Relaxed surfaces of SrPoO3 (Pna21)

Miller indices refer to the conventional cell with roughly a = 6.4 Å, b = 6.0 Å, c = 8.8 Å. A slab's termination, or an adsorbate's site, needn't be the most stable one. Unless it was free, the lattice is the bulk crystal's, which may come from another functional.

A (001) slab (24 O, 8 Po and 8 Sr atoms), relaxed in r2SCAN with the first 20 atoms held:
40
Lattice="6.0206 0 0 0 6.3952 0 0 0 30.7053" pbc="T T F"
O 1.178 0.848 12.019
O 1.833 4.045 12.019
Po 0.065 3.101 12.406
Po 2.946 6.299 12.406
O 4.053 1.515 13.046
O 4.978 4.713 13.046
O 0.661 2.661 14.336
O 2.349 5.858 14.336
Sr 5.978 0.22 14.367
Sr 3.053 3.417 14.367
O 4.188 2.35 16.338
O 4.843 5.548 16.338
Po 3.075 0.096 16.725
Po 5.956 3.294 16.725
O 1.043 1.683 17.365
O 1.967 4.88 17.365
O 3.671 0.537 18.655
Sr 2.967 2.978 18.686
O 5.36 3.735 18.655
Sr 0.043 6.175 18.686
O 4.247 2.152 7.945
O 4.784 5.349 7.945
Po 3.113 0.042 8.138
Po 5.917 3.24 8.138
O 1.141 1.736 8.809
O 1.87 4.934 8.809
Sr 2.954 3.022 9.976
Sr 0.057 6.219 9.976
O 3.582 0.482 10.081
O 5.449 3.679 10.081
O 1.187 0.799 20.695
O 1.823 3.997 20.695
Po 0.013 3.073 21.011
Po 2.997 6.271 21.011
O 4.08 1.488 21.714
O 4.951 4.686 21.714
Sr 0.109 0.188 22.828
Sr 2.902 3.385 22.828
O 0.59 2.616 22.956
O 2.421 5.813 22.956

A (100) slab (24 O, 8 Po and 8 Sr atoms), relaxed in r2SCAN:
40
Lattice="6.0206 0 0 0 8.6379 0 0 0 28.0228" pbc="T T F"
O 0.981 2.891 7.781
O 4.14 4.233 8.344
O 0.807 6.442 8.649
Sr 2.952 2.217 8.991
Po 0.122 8.283 9.006
Po 5.944 3.849 9.13
Sr 3.033 6.041 9.541
O 1.854 0.137 9.876
O 5.292 2.007 9.889
O 4.956 7.636 10.5
O 2.038 3.531 10.937
O 4.821 4.493 11.661
O 2.364 6.517 11.844
Sr 0.021 2.244 12.236
Po 2.948 8.452 12.221
Sr 5.991 6.475 12.526
Po 3.083 4.105 12.605
O 1.162 0.181 13.104
O 3.652 2.177 13.052
O 4.047 7.797 13.806
O 1.037 3.478 14.217
O 4.173 4.5 14.919
O 0.642 6.496 14.971
Po 0.073 8.424 15.417
Sr 2.981 2.156 15.497
Po 5.958 4.133 15.802
Sr 3.031 6.563 15.787
O 5.374 2.198 16.178
O 1.811 0.174 16.362
O 5.049 7.85 17.086
O 1.946 3.317 17.523
O 4.864 4.456 18.146
O 2.281 6.326 18.133
Sr 0.022 1.722 18.482
Po 2.934 8.168 18.893
Po 3.132 3.964 19.017
Sr 5.963 6.536 19.032
O 3.817 2.123 19.374
O 1.13 8.552 19.679
O 3.991 7.21 20.242

A (010) slab (24 O, 8 Po and 8 Sr atoms), relaxed in r2SCAN with the first 16 atoms held:
40
Lattice="6.3952 0 0 0 8.6379 0 0 0 26.7861" pbc="T T F"
O 3.735 6.548 11.227
Sr 0.22 2.26 11.845
Po 3.294 4.618 11.823
Sr 6.175 6.579 11.931
Po 3.101 0.299 11.953
O 2.661 2.229 12.549
O 1.683 5.258 12.931
O 0.848 8.55 13.066
O 4.045 8.55 13.721
O 4.88 5.258 13.855
O 5.858 2.229 14.237
Po 6.299 0.299 14.834
Sr 3.417 2.26 14.941
Sr 2.978 6.579 14.855
Po 0.096 4.618 14.963
O 0.537 6.548 15.559
O 4.493 4.758 8.051
Po 0.161 0.161 8.429
O 6.026 2.394 8.401
O 4.55 8.561 8.41
Po 6.314 4.426 8.75
Sr 3.154 6.561 8.916
Sr 3.633 2.24 9.081
O 0.504 6.867 9.197
O 1.438 0.833 9.893
O 2.313 4.242 10.09
O 5.673 4.3 10.645
O 4.7 1.058 10.995
O 1.503 1.058 15.791
O 2.475 4.3 16.141
O 5.51 4.242 16.696
O 4.636 0.833 16.893
O 3.701 6.867 17.589
Sr 0.436 2.24 17.705
Sr 6.351 6.561 17.87
Po 3.116 4.426 18.037
Po 3.359 0.161 18.357
O 2.828 2.394 18.385
O 1.353 8.561 18.376
O 1.295 4.758 18.735

A (011) slab (36 O, 12 Po and 12 Sr atoms), relaxed in r2SCAN with the first 20 atoms held:
60
Lattice="6.3952 0 0 0 10.529 0 0 0 29.4594" pbc="T T F"
O 4.713 1.367 12.639
O 4.88 6.632 12.639
Po 3.101 0.209 13.182
Po 0.096 5.473 13.182
O 2.35 4.519 13.873
O 0.848 9.783 13.873
Sr 0.22 1.879 14.215
Sr 2.978 7.144 14.215
O 5.548 4.144 14.411
O 4.045 9.409 14.411
O 2.661 1.451 14.775
O 0.537 6.716 14.775
Po 3.294 3.826 15.545
Po 6.299 9.09 15.545
O 5.858 0.486 16.16
O 3.735 5.75 16.16
Sr 3.417 0.109 16.755
O 1.683 3.717 16.82
Sr 6.175 5.373 16.755
O 1.515 8.982 16.82
O 5.078 4.732 7.945
O 4.514 9.997 7.945
Po 3.408 3.784 8.284
Po 6.184 9.049 8.284
O 1.268 2.594 9.042
O 1.93 7.858 9.042
Sr 2.864 0.261 9.41
Sr 0.334 5.526 9.41
O 4.125 2.398 9.535
O 5.468 7.662 9.535
O 2.769 4.954 9.805
O 0.429 10.218 9.805
Po 0.032 2.079 10.513
Po 3.166 7.344 10.513
O 5.979 4 11.212
O 3.614 9.265 11.212
Sr 3.484 3.55 11.821
Sr 6.108 8.814 11.821
O 1.565 1.837 11.909
O 1.632 7.101 11.909
O 4.886 3.136 17.571
O 4.707 8.401 17.571
Po 0.1 1.991 17.996
Po 3.097 7.255 17.996
O 2.462 1.069 18.844
O 0.736 6.333 18.844
O 5.569 0.687 19.293
Sr 2.991 3.654 19.312
O 4.023 5.951 19.293
Sr 0.207 8.918 19.312
O 0.534 3.252 19.624
O 2.663 8.517 19.624
Po 3.203 0.312 20.532
Po 6.389 5.577 20.532
O 3.779 2.139 21.239
O 5.813 7.404 21.239
O 1.43 0.093 21.423
Sr 6.238 1.847 21.38
O 1.768 5.358 21.423
Sr 3.355 7.112 21.38

A (010) slab (48 O, 16 Po and 16 Sr atoms), relaxed in r2SCAN with the first 32 atoms held:
80
Lattice="6.3952 0 0 0 17.2757 0 0 0 28.0962" pbc="T T F"
O 5.858 2.229 11.882
O 5.858 10.867 11.882
Po 6.299 0.299 12.478
Sr 2.978 6.579 12.5
Po 6.299 8.937 12.478
Sr 2.978 15.217 12.5
Sr 3.417 2.26 12.586
Po 0.096 4.618 12.608
Sr 3.417 10.898 12.586
Po 0.096 13.256 12.608
O 0.537 6.548 13.204
O 0.537 15.186 13.204
O 1.515 0.939 13.586
O 1.515 9.577 13.586
O 2.35 4.231 13.721
O 2.35 12.869 13.721
O 5.548 4.231 14.376
O 5.548 12.869 14.376
O 4.713 0.939 14.51
O 4.713 9.577 14.51
O 3.735 6.548 14.892
O 3.735 15.186 14.892
Sr 0.22 2.26 15.51
Po 3.294 4.618 15.489
Sr 0.22 10.898 15.51
Po 3.294 13.256 15.489
Po 3.101 0.299 15.618
Sr 6.175 6.579 15.596
Po 3.101 8.937 15.618
Sr 6.175 15.217 15.596
O 2.661 2.229 16.214
O 2.661 10.867 16.214
O 0.796 13.035 8.485
O 5.113 0.424 8.691
O 5.038 9.173 8.658
O 3.598 6.746 8.99
O 5.023 4.242 9.073
Po 3.018 4.475 9.082
O 3.534 15.369 9.051
Po 2.615 13.167 9.308
Po 3.289 0.091 9.393
Po 3.269 8.72 9.402
Sr 0.034 2.23 9.569
Sr 0.133 10.805 9.561
Sr 6.035 15.238 9.615
Sr 5.962 6.538 9.746
O 2.657 2.604 9.893
O 2.574 11.253 10.144
O 1.77 5.237 10.527
O 0.863 8.546 10.727
O 0.862 17.212 10.729
O 1.694 14.044 10.823
O 3.941 8.58 11.283
O 3.915 17.268 11.3
O 4.925 13.897 11.438
O 4.89 5.372 11.652
O 1.692 5.372 16.444
O 1.727 13.897 16.658
O 0.743 8.58 16.813
O 0.717 17.268 16.797
O 4.891 14.044 17.273
O 4.06 8.546 17.369
O 4.059 17.212 17.367
O 4.968 5.237 17.569
O 5.771 11.253 17.952
O 5.854 2.604 18.203
Sr 2.764 6.538 18.35
Sr 3.232 2.23 18.527
Sr 3.331 10.805 18.535
Sr 2.838 15.238 18.481
Po 0.091 0.091 18.703
Po 0.072 8.72 18.694
Po 5.812 13.167 18.788
O 1.826 4.242 19.024
Po 6.215 4.475 19.014
O 0.336 15.369 19.045
O 0.401 6.746 19.106
O 1.915 0.424 19.405
O 1.84 9.173 19.438
O 3.994 13.035 19.611
